Relaxed structures from a DFT study of MoOBr adsorbed on Mo(110)

They can include metastable forms and reference structures, such as a clean host or a free molecule. Learned potentials proposed many of the starting structures, and made any amorphous part.

A slab (BrMo65O), relaxed in rev-vdW-DF2 with the first 32 atoms held:
67
Lattice="10.9074 0 0 -3.6358 10.2836 0 0 0 22.5" pbc="T T F"
Mo 0 0 6
Mo 2.727 0 6
Mo 5.454 0 6
Mo 8.181 0 6
Mo -0.909 2.571 6
Mo 1.818 2.571 6
Mo 4.545 2.571 6
Mo 7.272 2.571 6
Mo -1.818 5.142 6
Mo 0.909 5.142 6
Mo 3.636 5.142 6
Mo 6.363 5.142 6
Mo -2.727 7.713 6
Mo 0 7.713 6
Mo 2.727 7.713 6
Mo 5.454 7.713 6
Mo 0.909 1.285 8.226
Mo 3.636 1.285 8.226
Mo 6.363 1.285 8.226
Mo 9.089 1.285 8.226
Mo 0 3.856 8.226
Mo 2.727 3.856 8.226
Mo 5.454 3.856 8.226
Mo 8.181 3.856 8.226
Mo -0.909 6.427 8.226
Mo 1.818 6.427 8.226
Mo 4.545 6.427 8.226
Mo 7.272 6.427 8.226
Mo -1.818 8.998 8.226
Mo 0.909 8.998 8.226
Mo 3.636 8.998 8.226
Mo 6.363 8.998 8.226
Mo 0.032 0.036 10.415
Mo 2.738 0.012 10.448
Mo 3.615 5.123 10.442
Mo 6.348 5.123 10.446
Mo 8.181 0.006 10.466
Mo -0.912 2.586 10.461
Mo 1.82 2.582 10.467
Mo 4.55 2.563 10.469
Mo 7.272 2.569 10.46
Mo -1.821 5.149 10.469
Mo 0.897 5.159 10.477
Mo -2.731 7.729 10.467
Mo -0.017 7.719 10.472
Mo 2.73 7.709 10.491
Mo 5.444 7.697 10.453
Mo 1.827 10.276 10.466
Mo 6.378 1.241 12.618
Mo 0.895 1.272 12.571
Mo 3.625 1.282 12.602
Mo 9.055 1.32 12.621
Mo 2.734 3.846 12.578
Mo 5.449 3.846 12.605
Mo 8.177 3.825 12.604
Mo -0.003 3.853 12.611
Mo 4.593 6.366 12.643
Mo 1.761 6.454 12.627
Mo 0.886 9.015 12.6
Mo 6.36 9.081 12.568
Mo -0.862 6.382 12.659
Mo 7.287 6.384 12.676
Mo -1.824 9.011 12.652
Mo 3.57 9.003 12.752
O 3.845 7.595 14.206
Mo 5.842 7.687 14.431
Br -2.314 7.435 14.867

A slab (BrMo65O), relaxed in rev-vdW-DF2 with the first 32 atoms held:
67
Lattice="10.9074 0 0 -3.6358 10.2836 0 0 0 22.5" pbc="T T F"
Mo 0 0 6
Mo 2.727 0 6
Mo 5.454 0 6
Mo 8.181 0 6
Mo -0.909 2.571 6
Mo 1.818 2.571 6
Mo 4.545 2.571 6
Mo 7.272 2.571 6
Mo -1.818 5.142 6
Mo 0.909 5.142 6
Mo 3.636 5.142 6
Mo 6.363 5.142 6
Mo -2.727 7.713 6
Mo 0 7.713 6
Mo 2.727 7.713 6
Mo 5.454 7.713 6
Mo 0.909 1.285 8.226
Mo 3.636 1.285 8.226
Mo 6.363 1.285 8.226
Mo 9.089 1.285 8.226
Mo 0 3.856 8.226
Mo 2.727 3.856 8.226
Mo 5.454 3.856 8.226
Mo 8.181 3.856 8.226
Mo -0.909 6.427 8.226
Mo 1.818 6.427 8.226
Mo 4.545 6.427 8.226
Mo 7.272 6.427 8.226
Mo -1.818 8.998 8.226
Mo 0.909 8.998 8.226
Mo 3.636 8.998 8.226
Mo 6.363 8.998 8.226
Mo 4.533 2.538 10.431
Mo 1.81 2.567 10.449
Mo -1.795 5.186 10.422
Mo -2.714 7.725 10.446
Mo 8.175 0.008 10.496
Mo -0.901 2.569 10.456
Mo 7.243 2.551 10.477
Mo 0.921 5.144 10.454
Mo 3.638 5.153 10.462
Mo 6.388 5.152 10.466
Mo 0.015 7.724 10.474
Mo 2.735 7.715 10.465
Mo 5.47 7.7 10.483
Mo -0.916 10.281 10.466
Mo 1.819 10.267 10.464
Mo 7.263 10.28 10.46
Mo 0.875 1.275 12.615
Mo 3.646 1.292 12.582
Mo 0.072 3.846 12.622
Mo 2.66 3.848 12.604
Mo 5.337 3.857 12.629
Mo 8.309 3.858 12.565
Mo -0.922 6.417 12.568
Mo 1.845 6.428 12.616
Mo -1.851 8.96 12.598
Mo 0.918 9.003 12.59
Mo 3.667 8.967 12.603
Mo 6.379 8.959 12.607
Mo 9.17 1.214 12.687
Mo 6.311 1.402 12.749
Mo 4.473 6.446 12.676
Mo 7.25 6.372 12.727
O 5.882 5.443 13.998
Mo 6.932 3.611 14.452
Br 7.721 1.198 15.038

A slab (BrMo65O), relaxed in rev-vdW-DF2 with the first 32 atoms held:
67
Lattice="10.9074 0 0 -3.6358 10.2836 0 0 0 22.5" pbc="T T F"
Mo 0 0 6
Mo 2.727 0 6
Mo 5.454 0 6
Mo 8.181 0 6
Mo -0.909 2.571 6
Mo 1.818 2.571 6
Mo 4.545 2.571 6
Mo 7.272 2.571 6
Mo -1.818 5.142 6
Mo 0.909 5.142 6
Mo 3.636 5.142 6
Mo 6.363 5.142 6
Mo -2.727 7.713 6
Mo 0 7.713 6
Mo 2.727 7.713 6
Mo 5.454 7.713 6
Mo 0.909 1.285 8.226
Mo 3.636 1.285 8.226
Mo 6.363 1.285 8.226
Mo 9.089 1.285 8.226
Mo 0 3.856 8.226
Mo 2.727 3.856 8.226
Mo 5.454 3.856 8.226
Mo 8.181 3.856 8.226
Mo -0.909 6.427 8.226
Mo 1.818 6.427 8.226
Mo 4.545 6.427 8.226
Mo 7.272 6.427 8.226
Mo -1.818 8.998 8.226
Mo 0.909 8.998 8.226
Mo 3.636 8.998 8.226
Mo 6.363 8.998 8.226
Mo 5.477 0.042 10.415
Mo 4.552 2.586 10.448
Mo 9.079 5.115 10.442
Mo 8.168 7.693 10.445
Mo 0.008 -0.001 10.469
Mo 2.743 0.001 10.467
Mo 8.196 0.002 10.461
Mo -0.889 2.565 10.477
Mo 1.829 2.557 10.473
Mo 7.281 2.576 10.468
Mo 0.904 5.144 10.491
Mo 3.626 5.148 10.466
Mo 6.354 5.144 10.469
Mo -0.011 7.698 10.453
Mo 2.732 7.715 10.467
Mo 5.452 7.713 10.46
Mo 6.354 1.268 12.572
Mo 9.087 1.282 12.611
Mo 0.046 3.813 12.628
Mo 2.751 3.84 12.599
Mo 5.454 3.846 12.602
Mo 8.169 3.859 12.578
Mo 4.498 6.427 12.619
Mo 7.263 6.419 12.606
Mo -0.983 6.453 12.642
Mo 0.987 9.021 12.569
Mo 3.679 8.978 12.621
Mo 6.335 8.985 12.604
Mo 0.85 1.316 12.659
Mo 3.651 1.282 12.652
Mo -1.864 8.998 12.675
Mo 1.845 6.367 12.752
O 0.425 6.152 14.204
Mo -0.153 8.065 14.431
Br 2.328 0.295 14.866

A slab (BrMo65O), relaxed in rev-vdW-DF2 with the first 32 atoms held:
67
Lattice="10.9074 0 0 -3.6358 10.2836 0 0 0 22.5" pbc="T T F"
Mo 0 0 6
Mo 2.727 0 6
Mo 5.454 0 6
Mo 8.181 0 6
Mo -0.909 2.571 6
Mo 1.818 2.571 6
Mo 4.545 2.571 6
Mo 7.272 2.571 6
Mo -1.818 5.142 6
Mo 0.909 5.142 6
Mo 3.636 5.142 6
Mo 6.363 5.142 6
Mo -2.727 7.713 6
Mo 0 7.713 6
Mo 2.727 7.713 6
Mo 5.454 7.713 6
Mo 0.909 1.285 8.226
Mo 3.636 1.285 8.226
Mo 6.363 1.285 8.226
Mo 9.089 1.285 8.226
Mo 0 3.856 8.226
Mo 2.727 3.856 8.226
Mo 5.454 3.856 8.226
Mo 8.181 3.856 8.226
Mo -0.909 6.427 8.226
Mo 1.818 6.427 8.226
Mo 4.545 6.427 8.226
Mo 7.272 6.427 8.226
Mo -1.818 8.998 8.226
Mo 0.909 8.998 8.226
Mo 3.636 8.998 8.226
Mo 6.363 8.998 8.226
Mo 1.803 2.569 10.448
Mo 6.386 5.159 10.435
Mo -0.918 10.246 10.428
Mo 8.181 0.002 10.462
Mo 10.902 0.002 10.465
Mo -0.907 2.579 10.457
Mo 4.537 2.576 10.457
Mo 7.277 2.573 10.468
Mo -1.807 5.142 10.464
Mo 0.917 5.138 10.471
Mo 3.644 5.139 10.478
Mo -2.723 7.71 10.469
Mo 0.017 7.701 10.46
Mo 2.718 7.71 10.475
Mo 5.452 7.707 10.463
Mo 1.807 10.277 10.489
Mo 0.868 1.284 12.593
Mo 3.532 1.311 12.582
Mo 9.054 1.278 12.625
Mo 5.458 3.825 12.644
Mo 8.196 3.831 12.615
Mo 0.001 3.86 12.6
Mo -0.887 6.449 12.605
Mo 4.565 6.421 12.609
Mo 7.271 6.393 12.579
Mo 1.805 6.506 12.614
Mo -1.813 8.987 12.564
Mo 3.733 8.953 12.598
Mo 6.375 8.992 12.617
Mo 6.451 1.21 12.708
Mo 2.701 3.892 12.732
Mo 0.968 9.057 12.7
O 4.924 0.577 13.999
Mo 4.41 2.554 14.475
Br 2.79 4.261 15.408

A slab (BrMo65O), relaxed in rev-vdW-DF2 with the first 32 atoms held:
67
Lattice="10.9074 0 0 -3.6358 10.2836 0 0 0 22.5" pbc="T T F"
Mo 0 0 6
Mo 2.727 0 6
Mo 5.454 0 6
Mo 8.181 0 6
Mo -0.909 2.571 6
Mo 1.818 2.571 6
Mo 4.545 2.571 6
Mo 7.272 2.571 6
Mo -1.818 5.142 6
Mo 0.909 5.142 6
Mo 3.636 5.142 6
Mo 6.363 5.142 6
Mo -2.727 7.713 6
Mo 0 7.713 6
Mo 2.727 7.713 6
Mo 5.454 7.713 6
Mo 0.909 1.285 8.226
Mo 3.636 1.285 8.226
Mo 6.363 1.285 8.226
Mo 9.089 1.285 8.226
Mo 0 3.856 8.226
Mo 2.727 3.856 8.226
Mo 5.454 3.856 8.226
Mo 8.181 3.856 8.226
Mo -0.909 6.427 8.226
Mo 1.818 6.427 8.226
Mo 4.545 6.427 8.226
Mo 7.272 6.427 8.226
Mo -1.818 8.998 8.226
Mo 0.909 8.998 8.226
Mo 3.636 8.998 8.226
Mo 6.363 8.998 8.226
Mo 4.524 2.552 10.442
Mo 7.257 2.552 10.446
Mo -2.695 7.749 10.415
Mo 0.011 7.724 10.449
Mo -0.003 0.015 10.461
Mo 2.729 0.011 10.468
Mo -0.912 2.578 10.469
Mo 1.806 2.588 10.477
Mo 0.892 5.148 10.472
Mo 3.639 5.138 10.491
Mo 6.353 5.125 10.453
Mo -1.822 5.158 10.467
Mo 2.736 7.706 10.466
Mo 5.455 7.719 10.467
Mo 1.823 10.276 10.469
Mo 4.546 10.282 10.46
Mo 0.906 1.282 12.611
Mo 3.643 1.275 12.578
Mo 6.358 1.275 12.605
Mo 9.086 1.255 12.604
Mo 5.502 3.795 12.643
Mo 2.671 3.883 12.627
Mo 1.795 6.444 12.599
Mo 7.269 6.51 12.568
Mo -1.831 8.984 12.572
Mo 0.899 8.995 12.602
Mo 3.651 8.953 12.618
Mo 6.329 9.033 12.621
Mo 0.048 3.811 12.659
Mo 8.197 3.813 12.676
Mo -0.916 6.44 12.652
Mo 4.48 6.432 12.752
O 4.754 5.023 14.207
Mo 6.75 5.117 14.43
Br -1.406 4.863 14.868
